Relaxed structures from a DFT study of an adlayer of cod on Ru(0001)

They can include metastable forms and reference structures, such as a clean host or a free molecule. Learned potentials proposed many of the starting structures, and made any amorphous part.

A slab (C56H84Ru100), relaxed in rev-vdW-DF2 with the first 50 atoms held:
240
Lattice="13.5531 0 0 -6.7765 11.7373 0 0 0 25" pbc="T T F"
Ru 0 1.565 6
Ru 2.711 1.565 6
Ru 5.421 1.565 6
Ru 8.132 1.565 6
Ru 10.842 1.565 6
Ru -1.355 3.912 6
Ru 1.355 3.912 6
Ru 4.066 3.912 6
Ru 6.777 3.912 6
Ru 9.487 3.912 6
Ru -2.711 6.26 6
Ru 0 6.26 6
Ru 2.711 6.26 6
Ru 5.421 6.26 6
Ru 8.132 6.26 6
Ru -4.066 8.607 6
Ru -1.355 8.607 6
Ru 1.355 8.607 6
Ru 4.066 8.607 6
Ru 6.776 8.607 6
Ru -5.421 10.955 6
Ru -2.711 10.955 6
Ru 0 10.955 6
Ru 2.711 10.955 6
Ru 5.421 10.955 6
Ru 1.355 0.782 8.138
Ru 4.066 0.782 8.138
Ru 6.777 0.782 8.138
Ru 9.487 0.782 8.138
Ru 12.198 0.782 8.138
Ru 0 3.13 8.138
Ru 2.711 3.13 8.138
Ru 5.421 3.13 8.138
Ru 8.132 3.13 8.138
Ru 10.843 3.13 8.138
Ru -1.355 5.477 8.138
Ru 1.355 5.477 8.138
Ru 4.066 5.477 8.138
Ru 6.777 5.477 8.138
Ru 9.487 5.477 8.138
Ru -2.711 7.825 8.138
Ru 0 7.825 8.138
Ru 2.711 7.825 8.138
Ru 5.421 7.825 8.138
Ru 8.132 7.825 8.138
Ru -4.066 10.172 8.138
Ru -1.355 10.172 8.138
Ru 1.355 10.172 8.138
Ru 4.066 10.172 8.138
Ru 6.777 10.172 8.138
Ru 8.133 6.248 10.249
Ru 2.712 6.262 10.246
Ru 1.353 8.621 10.245
Ru 0.004 1.542 10.28
Ru 8.148 1.549 10.267
Ru 2.702 1.564 10.276
Ru 5.426 1.568 10.265
Ru 10.857 1.559 10.253
Ru -1.362 3.918 10.259
Ru 1.357 3.909 10.27
Ru 4.059 3.933 10.286
Ru 6.771 3.92 10.271
Ru 9.487 3.912 10.272
Ru -2.714 6.241 10.273
Ru 5.41 6.247 10.282
Ru -0.004 6.267 10.284
Ru -4.068 8.594 10.258
Ru -1.337 8.615 10.273
Ru 4.071 8.587 10.267
Ru 6.777 8.605 10.308
Ru -5.439 10.942 10.292
Ru -2.691 10.937 10.293
Ru -0.014 10.947 10.265
Ru 2.706 10.968 10.292
Ru 5.429 10.954 10.262
Ru 4.085 0.783 12.32
Ru 6.785 0.796 12.292
Ru 12.184 0.8 12.332
Ru 2.647 3.137 12.336
Ru 5.411 3.133 12.309
Ru 8.108 3.149 12.29
Ru 10.87 3.098 12.331
Ru -1.335 5.455 12.312
Ru 1.357 5.484 12.305
Ru 6.783 5.466 12.297
Ru -2.668 7.83 12.27
Ru 2.695 7.819 12.31
Ru 5.399 7.837 12.348
Ru 8.188 7.772 12.315
Ru -4.078 10.135 12.319
Ru 1.323 10.168 12.322
Ru 4.072 10.173 12.304
Ru 1.323 0.765 12.399
Ru 0.058 3.105 12.355
Ru 9.499 0.804 12.475
Ru 9.55 5.482 12.501
Ru 0.036 7.787 12.477
Ru 6.791 10.074 12.524
Ru 4.079 5.503 12.556
Ru -1.47 10.228 12.588
H 3.882 0.501 14.135
H 4.578 2.714 14.217
H -3.916 10.241 14.216
C 1.11 2.697 14.261
H 10.309 2.872 14.294
H 2.224 2.963 14.322
H 8.99 7.602 14.318
C 1.256 8.464 14.258
C 5.644 9.144 14.259
C 10.359 1.75 14.385
C 9 6.486 14.362
H 2.188 7.864 14.37
H 5.739 8.026 14.401
C -2.784 10.135 14.391
H 0.632 10.525 14.369
H 4.045 10.601 14.386
C -2.109 11.412 14.357
C 0.989 1.247 14.528
C 9.017 1.215 14.484
H 6.997 1.904 14.485
C 4.735 4.902 14.505
C -3.256 5.884 14.521
H 6.944 6.369 14.518
H -2.387 6.562 14.452
H 8.204 3.179 14.621
C 0.091 7.691 14.622
H -0.059 0.989 14.711
H 7.742 4.825 14.696
C 3.503 5.597 14.735
C 6.863 9.815 14.669
H 2.338 10.272 14.705
H 0.668 4.683 14.769
H 2.605 4.976 14.819
H 5.561 5.516 14.845
H -0.762 8.337 14.762
H 3.609 8.897 14.763
H -0.698 3.644 14.925
C 4.381 9.65 14.892
C 1.36 9.84 14.879
H 8.978 0.269 15.027
C 7.954 2.151 14.967
C 4.947 3.487 14.957
C 7.791 5.871 15.024
H 6.683 10.857 14.958
H 6.018 3.338 15.095
C 0.377 3.697 15.145
H 11.818 0.439 15.323
H 5.615 1.273 15.274
H -2.7 8.172 15.284
H 2.905 0.987 15.381
H -2.275 4.198 15.42
H -0.233 11.575 15.436
C 5.527 0.213 15.502
C 11.291 1.377 15.527
H -4.892 11.311 15.508
C 1.885 0.661 15.608
H 12.074 2.129 15.617
C 10.454 4.888 15.636
H -0.604 5.911 15.579
H 7.556 8.032 15.609
C -2.51 9.214 15.567
H -4.805 9.303 15.586
H 9.56 4.266 15.733
H 1.135 6.156 15.693
C 0.172 6.671 15.726
C 7.687 9.106 15.718
H -1.437 9.301 15.728
H 4.593 7.093 15.829
H 2.861 7.416 15.831
C 3.606 6.612 15.858
H 3.17 3.567 16.119
C 4.192 3.208 16.271
H 4.121 2.136 16.436
C 0.998 9.96 16.381
C 4.495 10.028 16.385
C 7.74 2.128 16.505
C 7.445 5.9 16.544
H -0.081 9.818 16.465
H 5.239 10.827 16.476
H 6.753 2.552 16.711
C 0.578 3.665 16.689
H -2.128 6.432 16.749
H 6.571 6.558 16.67
H 3.532 10.456 16.672
H 1.174 11.011 16.655
H 9.789 0.468 16.797
H 7.673 1.067 16.794
H 7.03 4.905 16.782
C 10.591 1.209 16.912
H 1.649 3.59 16.911
H -3.821 10.301 16.946
C 5.046 0.188 17
H 3.956 0.286 16.995
C -2.779 5.577 16.967
C -3.137 9.445 16.979
C 1.696 0.997 17.135
H 0.253 4.642 17.07
H 2.462 5.38 17.213
C -0.034 7.236 17.165
H -0.902 7.912 17.151
H -3.727 8.561 17.242
C 7.294 9.487 17.177
H 7.096 10.569 17.203
C 3.396 5.962 17.254
H 5.432 1.114 17.446
H 2.381 1.821 17.386
C 8.728 2.8 17.404
C 4.861 8.974 17.367
C -0.138 2.609 17.461
C 4.789 3.877 17.467
C 1.591 9.129 17.472
H 11.327 0.759 17.592
C 9.99 2.399 17.583
H -2.153 4.907 17.582
H 2.058 0.133 17.713
C 0.354 1.382 17.655
C 8.379 6.258 17.658
C 6.121 8.756 17.748
C 9.692 6.1 17.848
H -0.327 6.395 17.811
C 1.09 7.951 17.849
H 4.059 8.41 17.838
H 8.15 9.312 17.837
H -1.101 2.878 17.893
C 4.473 5.114 17.859
H 5.548 3.331 18.037
H 8.379 3.668 17.969
H 3.193 6.774 17.957
C -2.115 9.713 18.04
C -1.403 10.841 17.988
H 2.368 9.584 18.09
H -0.209 0.656 18.25
H 10.597 2.95 18.305
H 7.844 6.671 18.521
H 6.314 8.017 18.531
H 5.005 5.538 18.719
H -0.616 11.037 18.724
H -3.482 6.434 18.823
H 1.482 7.481 18.754
H -1.938 8.971 18.825

A slab (C56H84Ru100), relaxed in rev-vdW-DF2 with the first 50 atoms held:
240
Lattice="13.5531 0 0 -6.7765 11.7373 0 0 0 25" pbc="T T F"
Ru 0 1.565 6
Ru 2.711 1.565 6
Ru 5.421 1.565 6
Ru 8.132 1.565 6
Ru 10.842 1.565 6
Ru -1.355 3.912 6
Ru 1.355 3.912 6
Ru 4.066 3.912 6
Ru 6.777 3.912 6
Ru 9.487 3.912 6
Ru -2.711 6.26 6
Ru 0 6.26 6
Ru 2.711 6.26 6
Ru 5.421 6.26 6
Ru 8.132 6.26 6
Ru -4.066 8.607 6
Ru -1.355 8.607 6
Ru 1.355 8.607 6
Ru 4.066 8.607 6
Ru 6.776 8.607 6
Ru -5.421 10.955 6
Ru -2.711 10.955 6
Ru 0 10.955 6
Ru 2.711 10.955 6
Ru 5.421 10.955 6
Ru 1.355 0.782 8.138
Ru 4.066 0.782 8.138
Ru 6.777 0.782 8.138
Ru 9.487 0.782 8.138
Ru 12.198 0.782 8.138
Ru 0 3.13 8.138
Ru 2.711 3.13 8.138
Ru 5.421 3.13 8.138
Ru 8.132 3.13 8.138
Ru 10.843 3.13 8.138
Ru -1.355 5.477 8.138
Ru 1.355 5.477 8.138
Ru 4.066 5.477 8.138
Ru 6.777 5.477 8.138
Ru 9.487 5.477 8.138
Ru -2.711 7.825 8.138
Ru 0 7.825 8.138
Ru 2.711 7.825 8.138
Ru 5.421 7.825 8.138
Ru 8.132 7.825 8.138
Ru -4.066 10.172 8.138
Ru -1.355 10.172 8.138
Ru 1.355 10.172 8.138
Ru 4.066 10.172 8.138
Ru 6.777 10.172 8.138
Ru 10.858 1.564 10.245
Ru 1.354 8.621 10.245
Ru 0.006 1.549 10.272
Ru 2.706 1.567 10.287
Ru 5.427 1.57 10.274
Ru 8.149 1.554 10.272
Ru -1.367 3.921 10.253
Ru 1.354 3.911 10.263
Ru 4.066 3.938 10.294
Ru 6.773 3.918 10.274
Ru 9.482 3.91 10.271
Ru -2.717 6.243 10.274
Ru 8.125 6.243 10.254
Ru -0.008 6.267 10.281
Ru 2.715 6.261 10.251
Ru 5.406 6.251 10.278
Ru -4.059 8.59 10.258
Ru -1.341 8.616 10.274
Ru 4.075 8.574 10.272
Ru 6.767 8.594 10.287
Ru -2.684 10.944 10.29
Ru -0.014 10.944 10.27
Ru -5.427 10.96 10.282
Ru 2.696 10.972 10.287
Ru 5.427 10.955 10.259
Ru 4.09 0.795 12.332
Ru 6.786 0.802 12.301
Ru 12.178 0.791 12.324
Ru 0.045 3.09 12.333
Ru 5.423 3.135 12.314
Ru 10.87 3.106 12.332
Ru 2.659 3.156 12.332
Ru 8.101 3.159 12.3
Ru -1.34 5.452 12.307
Ru 1.358 5.487 12.303
Ru 6.78 5.471 12.311
Ru -2.673 7.828 12.277
Ru 2.694 7.811 12.313
Ru 8.163 7.784 12.312
Ru -4.068 10.137 12.308
Ru 1.326 10.162 12.322
Ru 4.048 10.171 12.293
Ru 1.357 0.781 12.433
Ru 5.413 7.888 12.396
Ru 6.807 10.143 12.36
Ru 9.51 0.797 12.457
Ru 9.528 5.468 12.508
Ru 0.024 7.792 12.47
Ru 4.072 5.491 12.635
Ru -1.469 10.232 12.595
H 3.915 0.5 14.162
C 1.103 2.727 14.194
H 2.202 3.104 14.218
H -3.977 10.27 14.17
H 10.354 2.847 14.325
C 8.953 6.452 14.347
H 8.909 7.579 14.274
C 1.182 8.398 14.29
H 4.039 10.179 14.286
C 10.431 1.726 14.371
H -2.429 6.573 14.447
H 2.059 7.736 14.425
C 5.65 8.772 14.394
C -2.847 10.112 14.359
H 0.674 10.492 14.41
C -2.129 11.369 14.384
C 9.111 1.139 14.485
H 7.05 1.719 14.526
H 4.608 2.755 14.459
C -3.289 5.888 14.527
H 6.91 6.159 14.531
C 6.603 9.905 14.47
C 1.203 1.306 14.614
H 8.187 3.062 14.638
H 0.598 4.721 14.61
C 4.735 4.932 14.611
C -0.039 7.701 14.613
H 6.059 10.858 14.564
H -0.849 8.401 14.748
H 3.547 8.512 14.748
H 2.352 10.139 14.791
H 0.237 0.88 14.899
H -0.713 3.639 14.931
H 2.612 4.797 14.946
C 3.448 5.495 14.876
H 6.009 7.887 14.942
C 4.322 9.255 14.893
C 1.347 9.76 14.927
H 9.121 0.179 15.009
C 8.008 2.015 14.985
H 6.177 3.422 14.995
H 5.491 5.631 14.954
C 5.093 3.548 15.079
C 0.373 3.743 15.059
C 7.797 5.919 15.145
H 11.899 0.363 15.202
H 7.825 4.827 15.233
H -2.879 8.136 15.241
H 5.584 1.189 15.379
H -5.226 10.692 15.361
H -0.246 11.494 15.448
C 11.414 1.314 15.456
H 3.064 1.807 15.496
H 12.224 2.041 15.532
H -2.234 4.272 15.468
H -0.787 5.891 15.516
H 8.232 8.953 15.475
C -2.671 9.168 15.536
C 7.64 9.871 15.547
H 2.731 0.115 15.589
C 5.511 0.114 15.557
C 10.436 4.897 15.649
H 0.951 6.135 15.637
C 2.257 1.09 15.703
H 9.595 4.203 15.698
C -0.012 6.647 15.686
H -1.608 9.215 15.768
H 4.384 7.106 15.916
C 3.461 6.521 15.994
H 2.623 7.225 15.979
C 4.321 9.803 16.337
H 4.888 10.733 16.312
H 7.757 7.638 16.42
C 0.938 9.85 16.423
C 7.841 1.96 16.523
C 4.643 3.34 16.544
C 7.548 6.567 16.515
H -0.147 9.721 16.463
H 3.563 3.52 16.572
H 1.815 3.592 16.643
C 0.734 3.756 16.559
H 3.297 10.067 16.602
H 6.468 6.519 16.698
H 1.126 10.89 16.734
H 10.011 0.33 16.782
H 7.813 0.892 16.792
H 4.787 2.299 16.837
H 6.855 2.358 16.773
H -2.565 6.61 16.835
H -3.905 10.384 16.844
C 10.772 1.117 16.863
C -3.359 9.44 16.905
H 0.54 4.759 16.956
C -2.931 5.59 17.023
C 7.117 10.104 16.998
H 6.586 11.069 16.964
C 5.1 0.044 17.076
H 4.059 0.364 17.148
C -0.213 7.164 17.141
H -4.086 8.651 17.133
C 1.929 1.196 17.25
H -1.062 7.864 17.155
C 8.852 2.642 17.386
C 0.03 2.774 17.423
C 3.439 5.911 17.43
C 4.94 8.964 17.398
H 11.558 0.717 17.521
H 5.686 0.847 17.543
C 10.133 2.289 17.531
C 5.299 4.237 17.542
H 2.659 5.14 17.495
C 1.487 8.974 17.507
H -2.111 5.081 17.551
H 2.18 0.24 17.726
C 0.57 1.596 17.735
H 2.647 1.916 17.681
C 6.24 9.097 17.678
H -5.574 10.268 17.653
H -0.945 3.059 17.82
C 8.219 6.093 17.768
H -0.532 6.31 17.753
H 8.496 3.506 17.945
H 6.272 3.946 17.947
C 4.745 5.385 17.94
C 0.93 7.812 17.852
C 9.477 5.7 17.987
H 4.323 8.268 17.965
C -2.36 9.567 18.014
C -1.523 10.608 18.014
H 3.11 6.71 18.102
H 2.293 9.367 18.132
H 10.741 2.881 18.222
H 0.048 0.914 18.412
H 6.689 8.493 18.474
H 5.275 6.005 18.671
H 7.572 6.132 18.653
H 1.3 7.297 18.742
H -2.296 8.791 18.782
H -0.748 10.684 18.783
H 9.734 5.455 19.025
